Relaxed structures from a DFT study of randomly placed Ir vacancies in Al3Ir (P63/mmc); 6.2 per 100 lattice sites, or 25% of the Ir sites

They can include metastable forms, forms that only their symmetry keeps from distorting, and reference structures, such as a clean host or a free molecule. Many lattices were held, and may come from another functional. Learned potentials proposed many of the starting structures, and made any amorphous part.

A periodic cell (144 Al and 36 Ir atoms), relaxed in PBEsol with the lattice free:
180
Lattice="-6.3389 10.771 -0.1136 12.8145 7.2602 0.054 -0.1177 0.0916 -15.4673" pbc="T T T"
Al -2.531 8.311 -15.391
Al -0.053 12.138 -15.19
Al 10.444 8.563 -15.089
Al 4.32 12.123 -15.04
Al 6.079 15.59 -14.912
Al -0.163 4.921 -14.776
Al 4.08 5.04 -14.805
Al 2.111 8.755 -14.809
Al 2.232 15.709 -14.83
Al 2.109 1.464 -14.739
Al 8.553 12.11 -14.74
Al 6.34 10.649 -14.169
Ir -2.205 6.222 -13.768
Al -2.068 10.888 -13.809
Al -0.122 0.162 -13.704
Al 0.113 7.31 -13.559
Ir -4.275 9.752 -13.616
Al 2.168 11.545 -13.647
Ir 6.263 13.208 -13.646
Ir 10.524 6.1 -13.486
Al 8.142 7.292 -13.525
Al 4.28 7.421 -13.542
Ir 0.226 9.924 -13.504
Al 8.407 14.513 -13.473
Ir 0.076 2.647 -13.419
Ir 4.268 2.666 -13.43
Al 2.085 4.085 -13.367
Al 6.426 4.065 -13.43
Ir 8.613 9.764 -13.447
Al 3.969 14.277 -13.393
Al -2.145 3.785 -13.346
Al -2.134 8.511 -12.486
Al 10.57 8.47 -12.324
Al 2.34 9.013 -12.262
Al 6.266 8.951 -12.275
Al 4.494 11.375 -12.325
Al -0.103 12.141 -12.276
Al 6.348 15.797 -12.347
Al 2.155 1.378 -12.191
Al 8.034 11.944 -12.138
Al 4.214 4.981 -11.978
Al 2.249 15.742 -11.87
Al -0.077 4.702 -11.677
Al 1.943 6.387 -11.666
Al 6.368 6.447 -11.569
Al 2.306 13.038 -11.329
Al -2.374 6.026 -11.244
Al -0.044 9.516 -11.057
Al -4.275 9.681 -11.105
Al 5.883 13.407 -11.14
Al -0.102 2.156 -10.951
Al 10.743 6.224 -10.883
Al 8.605 9.576 -10.933
Al 4.211 2.531 -10.837
Al 4.227 9.546 -10.477
Al 8.405 14.461 -9.944
Al 0.307 14.622 -9.934
Al 1.89 3.813 -9.812
Al -0.111 6.791 -9.754
Al 4.156 7.073 -9.846
Ir 1.945 8.251 -9.814
Ir -2.173 8.378 -9.772
Ir 6.233 15.585 -9.82
Al -1.887 3.769 -9.662
Ir 6.362 8.35 -9.685
Al 6.401 10.843 -9.748
Al -2.078 10.852 -9.749
Ir -4.286 11.992 -9.745
Ir 8.57 12.005 -9.662
Ir 0.042 12.098 -9.709
Ir 4.209 12.069 -9.725
Al 3.85 14.676 -9.673
Al 8.493 6.925 -9.635
Ir 10.626 8.457 -9.618
Al 2.088 10.732 -9.615
Al 6.432 17.981 -9.474
Ir 4.262 4.688 -9.415
Al -4.095 9.541 -8.451
Al -0.035 9.476 -8.469
Al 2.066 13.147 -8.456
Al 6.411 13.27 -8.526
Al -2.438 6.15 -8.397
Al 6.217 6.068 -8.413
Al 8.573 9.607 -8.425
Al 0.059 2.4 -8.276
Al 2.127 5.981 -8.306
Al -2.043 13.251 -8.339
Al 10.68 6.172 -7.867
Al 4.465 9.716 -7.738
Al -0.268 4.886 -7.572
Al 8.372 4.867 -7.4
Al 6.563 15.625 -7.267
Al 2.179 8.438 -7.242
Al -4.17 11.938 -7.185
Al 8.402 11.964 -7.157
Al 4.322 12.327 -7.223
Al 6.641 8.339 -7.095
Al 0.043 11.978 -7.101
Al -2.033 8.465 -6.992
Al 10.656 8.666 -7.01
Al 4.301 4.967 -6.945
Al -4.195 7.162 -5.962
Ir 0.207 9.708 -5.982
Al 2.093 3.71 -5.939
Ir -4.261 9.621 -5.912
Ir 8.431 9.703 -5.914
Al 6.089 10.713 -5.852
Al 2.477 10.803 -5.858
Ir 6.415 13.335 -5.874
Ir 2.28 13.354 -5.899
Al 4.324 14.952 -5.923
Al 6.193 17.901 -5.884
Ir -2.054 6.018 -5.833
Al 0.073 7.26 -5.8
Al 0.031 14.417 -5.808
Ir -0.002 2.373 -5.731
Ir 4.214 2.449 -5.721
Ir 6.501 6.122 -5.731
Ir 2.32 6.191 -5.659
Al 8.906 7.191 -5.652
Al 4.396 7.612 -5.703
Al -2.027 10.741 -5.58
Al 10.629 10.835 -5.551
Al 0.079 4.859 -4.645
Al -4.242 12 -4.62
Al 8.336 11.983 -4.574
Al 4.371 12.404 -4.61
Al 8.442 4.868 -4.48
Al 6.579 15.602 -4.509
Al 4.185 4.947 -4.383
Al 2.135 8.492 -4.409
Al 0.142 12.011 -4.296
Al 6.611 8.392 -4.183
Al -2.309 8.059 -4.069
Al 11.043 8.528 -3.949
Al 4.338 9.875 -3.885
Al 4.333 16.736 -3.686
Al -2.219 5.473 -3.351
Al -0.159 9.476 -3.443
Al 8.75 9.646 -3.374
Al -4.277 9.668 -3.297
Al 2.263 13.297 -3.334
Al 4.155 2.47 -3.216
Al 0.307 2.562 -3.195
Al 6.482 13.246 -3.23
Al 6.393 5.907 -3.119
Al 1.974 6.075 -3.089
Al 1.798 10.929 -2.189
Al 6.333 10.539 -2.067
Ir 4.212 11.975 -2.118
Ir -0.088 4.729 -1.964
Al -0.44 7.24 -2.043
Al -3.975 7.299 -2.034
Al 4.233 7.368 -2.018
Al 12.551 7.446 -1.951
Ir 8.502 11.897 -1.961
Ir -4.149 12.025 -1.958
Al 0.063 14.029 -2.033
Ir 2.157 15.568 -1.983
Ir 6.465 15.644 -1.956
Ir 4.38 4.849 -1.896
Al 8.354 7.388 -1.915
Ir 1.803 8.393 -1.875
Al -1.954 10.737 -1.932
Al 4.352 14.412 -1.947
Al 10.729 10.325 -1.836
Al 2.179 3.764 -1.646
Al 3.929 9.734 -0.975
Al -2.183 5.673 -0.746
Al 10.599 6.072 -0.706
Al -4.515 9.698 -0.654
Al 6.638 13.171 -0.699
Al 0.062 2.391 -0.467
Al 4.275 2.489 -0.54
Al -0.128 9.453 -0.493
Al 8.392 9.661 -0.536
Al 2.304 13.224 -0.499
Al 6.476 5.777 -0.36
Al 1.963 6.2 -0.3
Al 6.056 8.369 -0.249

A periodic cell (144 Al and 36 Ir atoms), relaxed in PBEsol with the lattice free:
180
Lattice="8.5123 -7.3462 7.9174 12.3929 0.0199 -7.4847 6.4301 10.9954 7.8433" pbc="T T T"
Ir 14.264 -1.111 -5.633
Al 12.034 -0.054 -5.58
Al 10.35 1.569 -4.265
Al 14.42 1.347 -4.203
Al 10.204 -1.031 -3.576
Al 14.59 -1.102 -3.104
Al 12.411 2.361 -2.765
Al 16.548 2.408 -2.842
Ir 6.048 1.172 -1.838
Ir 10.225 1.164 -1.815
Al 14.972 -3.447 -1.681
Ir 12.662 -2.451 -1.616
Al 8.165 -0.049 -1.554
Al 12.402 0.019 -1.647
Ir 14.569 1.286 -1.613
Al 10.426 3.726 -1.623
Al 14.347 3.809 -1.585
Al 16.741 -0.156 -1.53
Ir 16.67 4.929 -1.528
Al 18.48 -3.383 -1.438
Al 16.664 7.411 -1.417
Al 10.366 -1.362 -0.596
Al 14.486 -1.058 -0.397
Al 6.057 -1.545 -0.292
Al 16.844 2.579 -0.291
Al 14.537 6.105 -0.259
Al 16.59 -4.926 -0.146
Al 8.457 2.26 -0.015
Al 12.203 4.86 0.148
Al 19.008 -1.173 0.231
Al 12.927 2.305 0.292
Al 16.603 -2.298 0.393
Al 8.358 4.852 0.645
Al 6.188 0.986 0.691
Al 10.717 0.975 0.65
Al 1.942 1.349 0.759
Al 14.712 8.569 0.809
Al 8.341 -2.363 0.914
Al 12.542 -2.266 0.905
Al 18.977 1.389 0.925
Al 19.047 8.378 0.924
Al 18.796 -5.909 1.017
Al 15.087 1.081 1.014
Al 16.735 4.983 1.003
Al 10.477 3.343 1.849
Ir 10.441 5.817 1.902
Al 14.677 -3.79 1.966
Ir 14.814 -1.295 2.133
Al 4.118 -0.19 2.112
Al 8.413 0.355 2.062
Ir 4.284 2.369 2.057
Al 6.706 3.354 2.051
Al 12.549 7.147 2.06
Ir 12.518 -4.982 2.233
Al 10.446 -3.637 2.178
Al 18.789 -3.316 2.235
Ir 10.573 -1.154 2.162
Al 12.8 0.269 2.247
Al 14.548 3.577 2.19
Ir 6.426 -1.208 2.276
Al 17.212 -0.258 2.263
Ir 21.018 2.314 2.348
Ir 16.851 2.392 2.301
Al 18.93 3.706 2.337
Ir 14.819 6.172 2.306
Ir 18.989 6.156 2.302
Al 16.836 7.676 2.284
Ir 16.779 -5.06 2.389
Al 20.717 -0.267 2.376
Ir 20.943 -4.722 2.461
Al 21.245 7.373 2.482
Al 16.602 -2.708 3.446
Al 6.126 1.105 3.406
Al 10.553 1.159 3.405
Al 4.623 4.729 3.423
Al 8.452 4.854 3.367
Al 14.678 -6.181 3.528
Al 12.621 -2.489 3.494
Al 8.563 -2.11 3.51
Al 12.535 4.914 3.478
Al 16.869 5.036 3.56
Al 14.526 8.454 3.576
Al 22.967 1.11 3.687
Al 18.882 1.291 3.692
Al 21.154 4.721 3.67
Al 18.919 8.563 3.679
Al 15.02 1.134 3.826
Al 10.571 8.779 3.94
Al 4.538 -2.311 3.998
Al 20.995 -2.595 4.136
Al 8.377 2.299 4.189
Al 12.732 2.404 4.31
Al 18.657 -1.268 4.425
Al 10.432 6.275 4.447
Al 8.279 -4.58 4.629
Al 6.56 6.358 4.613
Al 14.73 -1.339 4.68
Al 23.336 -1.3 4.738
Al 12.606 -4.948 4.787
Al 14.723 6.034 4.803
Al 12.686 9.849 4.838
Al 6.616 -1.016 4.863
Al 10.717 -1.046 4.908
Al 16.943 2.659 4.92
Al 23.169 5.99 4.895
Al 19.109 6.111 4.88
Al 16.707 -4.965 5.005
Al 20.985 2.407 4.99
Al 6.484 3.79 5.599
Al 10.888 3.993 5.761
Al 16.884 7.425 5.802
Ir 6.321 8.704 5.79
Ir 6.48 1.364 5.891
Ir 10.769 1.525 5.881
Al 10.376 10.652 5.933
Ir 8.429 -2.346 6.037
Ir 16.779 -2.286 5.967
Al 20.869 -0.416 6.01
Al 16.469 0.307 6.033
Ir 8.598 5.149 5.952
Al 12.552 6.917 5.985
Al 8.664 7.72 5.966
Ir 10.515 -5.916 6.131
Al 10.589 -3.519 6.067
Ir 12.711 -2.258 6.054
Al 12.961 0.259 6.123
Ir 16.751 4.936 6.077
Al 8.685 0.137 6.241
Ir 22.888 1.013 6.201
Al 14.548 3.618 6.166
Ir 21.081 4.931 6.234
Ir 14.564 8.488 6.179
Al 14.734 -3.726 6.276
Ir 18.874 1.291 6.259
Ir 25.123 5.078 6.319
Al 18.931 3.754 6.399
Al 23.12 3.529 6.638
Al 8.619 2.684 6.982
Al 8.027 10.169 7.106
Al 6.515 5.998 7.229
Al 8.432 -4.832 7.254
Al 18.633 -1.077 7.252
Al 12.61 -5.144 7.412
Al 14.826 -1.294 7.369
Al 14.92 6.242 7.423
Al 19.141 6.292 7.529
Al 10.486 6.374 7.452
Al 20.947 2.097 7.573
Al 12.536 2.496 7.559
Al 10.906 -1.411 7.78
Al 16.975 2.433 7.861
Al 25.512 2.591 8.017
Al 10.034 8.878 8.006
Al 14.711 1.1 8.285
Al 12.732 5.047 8.302
Al 10.412 1.063 8.38
Al 13.04 -2.751 8.628
Al 8.703 -2.545 8.607
Al 8.669 4.834 8.557
Al 16.968 4.989 8.628
Al 20.991 4.595 8.793
Al 18.984 1.006 8.898
Al 11.081 3.273 9.784
Ir 14.806 -1.257 9.946
Al 12.345 -0.376 9.854
Al 15.037 3.406 9.872
Ir 10.746 5.694 9.884
Ir 14.815 5.962 9.936
Al 10.777 -3.356 10.019
Al 12.626 7.326 9.993
Al 16.911 0.115 10.138
Ir 20.947 2.289 10.13
Al 18.661 3.459 10.073
Al 23.353 3.441 10.168
Al 14.382 1.108 11.04
Al 12.868 4.787 11.189
Al 16.817 4.95 11.433
Al 16.612 2.297 11.869
Al 12.561 2.423 12.548
Al 14.826 3.839 13.37

A periodic cell (144 Al and 36 Ir atoms), relaxed in PBEsol with the lattice free:
180
Lattice="-6.247 -10.7804 0.0066 -12.8991 7.4226 0.0143 -2.0655 -3.5927 -15.3722" pbc="T T T"
Al -15.044 -5.919 -15.136
Al -10.548 -12.859 -14.838
Al -6.444 -6.051 -14.783
Al -19.283 -5.733 -14.771
Al -12.844 -1.972 -14.788
Al -10.417 -5.857 -14.734
Al -8.451 -2.29 -14.704
Al -17.113 -2.19 -14.677
Al -10.573 1.226 -14.65
Al -14.809 1.575 -14.742
Al -8.402 -9.392 -14.641
Al -12.787 -9.316 -14.57
Ir -14.962 -8.115 -13.577
Al -2.368 -3.576 -13.568
Ir -6.253 -8.27 -13.458
Ir -10.832 -7.993 -13.466
Al -12.889 -6.568 -13.482
Ir -8.395 -4.688 -13.468
Al -5.986 -3.687 -13.476
Al -14.56 -3.587 -13.495
Ir -6.394 -1.069 -13.456
Ir -8.427 -11.846 -13.448
Al -6.243 -10.73 -13.414
Al -17.38 -7.236 -13.442
Ir -17.033 -4.559 -13.364
Al -10.8 -3.57 -13.434
Ir -10.732 -1.065 -13.397
Al -16.764 0.163 -13.427
Al -12.905 0.402 -13.276
Al -10.514 -10.436 -13.238
Al -8.521 0.186 -13.154
Al -8.499 -7.177 -13.108
Al -6.264 -5.995 -12.172
Al -15.17 -5.903 -12.245
Al -8.345 -2.442 -12.174
Al -4.304 -2.082 -12.176
Al -19.166 -5.767 -12.141
Al -16.774 -2.318 -12.105
Al -12.812 -2.121 -12.008
Al -10.598 -5.828 -11.888
Al -15.285 1.809 -11.945
Al -12.513 -9.262 -11.771
Al -7.996 -9.647 -11.7
Al -10.661 1.032 -11.669
Al -14.865 -0.711 -11.364
Al -12.912 -4.729 -11.214
Al -12.768 2.558 -11.176
Al -14.772 -8.239 -11.058
Al -4.531 -4.445 -11.062
Al -10.161 -8.335 -11.006
Al -8.313 -12.138 -10.9
Al -5.835 -8.316 -10.93
Al -8.268 -4.789 -10.892
Al -6.439 -1.076 -10.9
Al -17.087 -4.666 -10.813
Al -10.504 -1.597 -10.828
Al -14.811 -3.465 -9.775
Al -10.556 -10.565 -9.708
Al -12.466 -7.178 -9.719
Ir -14.856 -5.966 -9.687
Al -8.836 0.232 -9.653
Al -6.469 -10.597 -9.606
Al -16.987 -7.249 -9.564
Ir -6.183 -5.986 -9.576
Ir -19.155 -5.798 -9.566
Al -10.581 -4.239 -9.606
Ir -8.39 -2.339 -9.628
Ir -4.15 -2.287 -9.647
Ir -16.905 -2.168 -9.572
Al -16.726 0.466 -9.592
Ir -14.353 1.178 -9.634
Al -15.043 3.582 -9.6
Al -8.162 -7.528 -9.547
Ir -12.468 -2.611 -9.479
Al -12.212 -0.012 -9.524
Al -6.268 -3.504 -9.263
Al -14.606 -1.114 -8.527
Al -14.627 -8.209 -8.386
Al -8.37 -12.091 -8.32
Al -8.443 -4.93 -8.287
Al -17.21 -4.569 -8.28
Al -6.449 -0.854 -8.338
Al -10.271 -8.397 -8.202
Al -5.798 -8.311 -8.237
Al -12.763 2.558 -8.215
Al -12.97 -4.79 -8.122
Al -10.425 -1.488 -7.991
Al -4.231 -4.76 -7.778
Al -10.472 1.239 -7.559
Al -7.982 -9.623 -7.482
Al -12.682 -9.235 -7.168
Al -15.143 -5.889 -7.151
Al -10.713 -5.847 -7.247
Al -8.18 -2.506 -7.086
Al -16.646 -2.233 -7.065
Al -4.355 -2.186 -7.136
Al -14.86 1.256 -7.135
Al -6.393 -5.982 -7.021
Al -12.761 -2.336 -6.977
Al -13.077 4.952 -7.006
Al -8.578 -7.2 -6.072
Al -4.253 0.29 -6.033
Al -10.937 3.684 -5.984
Al -12.541 0.133 -5.857
Al -12.911 -6.6 -5.75
Ir -16.982 -4.604 -5.751
Al -2.484 -3.699 -5.784
Ir -14.749 -1.097 -5.785
Ir -6.356 -1.111 -5.781
Ir -2.172 -1.112 -5.78
Al -8.776 -0.078 -5.846
Ir -8.733 2.513 -5.792
Ir -6.31 -8.28 -5.744
Ir -10.862 -8.072 -5.728
Al -4.107 -7.023 -5.734
Ir -8.518 -4.68 -5.725
Al -14.587 -3.668 -5.661
Al -6.031 -3.724 -5.694
Al -19.092 -3.346 -5.747
Al -10.64 -3.179 -5.661
Ir -13.123 2.627 -5.643
Al -8.4 -9.502 -4.583
Al -6.534 1.371 -4.55
Al -10.555 -5.867 -4.484
Al -8.299 -2.328 -4.452
Al -16.938 -2.197 -4.503
Al -10.778 1.472 -4.546
Al -15.198 -5.968 -4.396
Al -6.634 -6.05 -4.378
Al -4.194 -2.048 -4.449
Al -12.984 4.916 -4.404
Al -14.976 1.456 -4.314
Al -12.811 -2.171 -4.06
Al -4.422 -4.641 -3.704
Al -12.87 -4.781 -3.617
Al -10.454 -0.989 -3.553
Al -10.55 -8.335 -3.258
Al -6.234 -8.529 -3.228
Al -8.623 -4.624 -3.169
Al -6.312 -1.017 -3.235
Al -14.938 -0.946 -3.229
Al -8.662 2.465 -3.22
Al -17.12 -4.569 -3.099
Al -2.004 -1.069 -3.115
Al -12.787 2.459 -3.046
Al -4.134 -7.076 -2.171
Al -12.744 -7.068 -2.089
Al -2.164 -3.681 -2.127
Ir -8.334 -9.471 -1.98
Al -8.472 -7.044 -1.965
Al -14.597 -3.277 -1.972
Ir -16.972 -2.154 -1.958
Ir -10.597 1.229 -1.973
Ir -14.885 -5.858 -1.882
Ir -6.295 -5.92 -1.874
Ir -10.642 -5.8 -1.888
Al -6.392 -3.504 -1.922
Al -10.919 -3.249 -1.947
Ir -8.532 -2.334 -1.914
Ir -4.25 -2.345 -1.939
Al -8.488 0.075 -1.896
Ir -6.363 1.285 -1.905
Ir -12.936 4.965 -1.911
Al -12.7 -0.223 -1.832
Al -4.192 0.102 -1.816
Ir -14.74 1.269 -1.776
Al -10.786 3.716 -1.702
Al -19.122 -3.369 -1.49
Al -12.771 -4.802 -0.71
Al -4.185 -4.809 -0.731
Al -6.278 -8.165 -0.634
Al -10.658 -8.099 -0.602
Al -8.617 -4.655 -0.576
Al -6.341 -1.09 -0.624
Al -8.5 2.484 -0.594
Al -15.085 -0.972 -0.541
Al -16.714 -4.543 -0.417
Al -2.178 -1.172 -0.281
Al -10.546 -0.976 -0.309
Al -13.032 2.707 -0.327
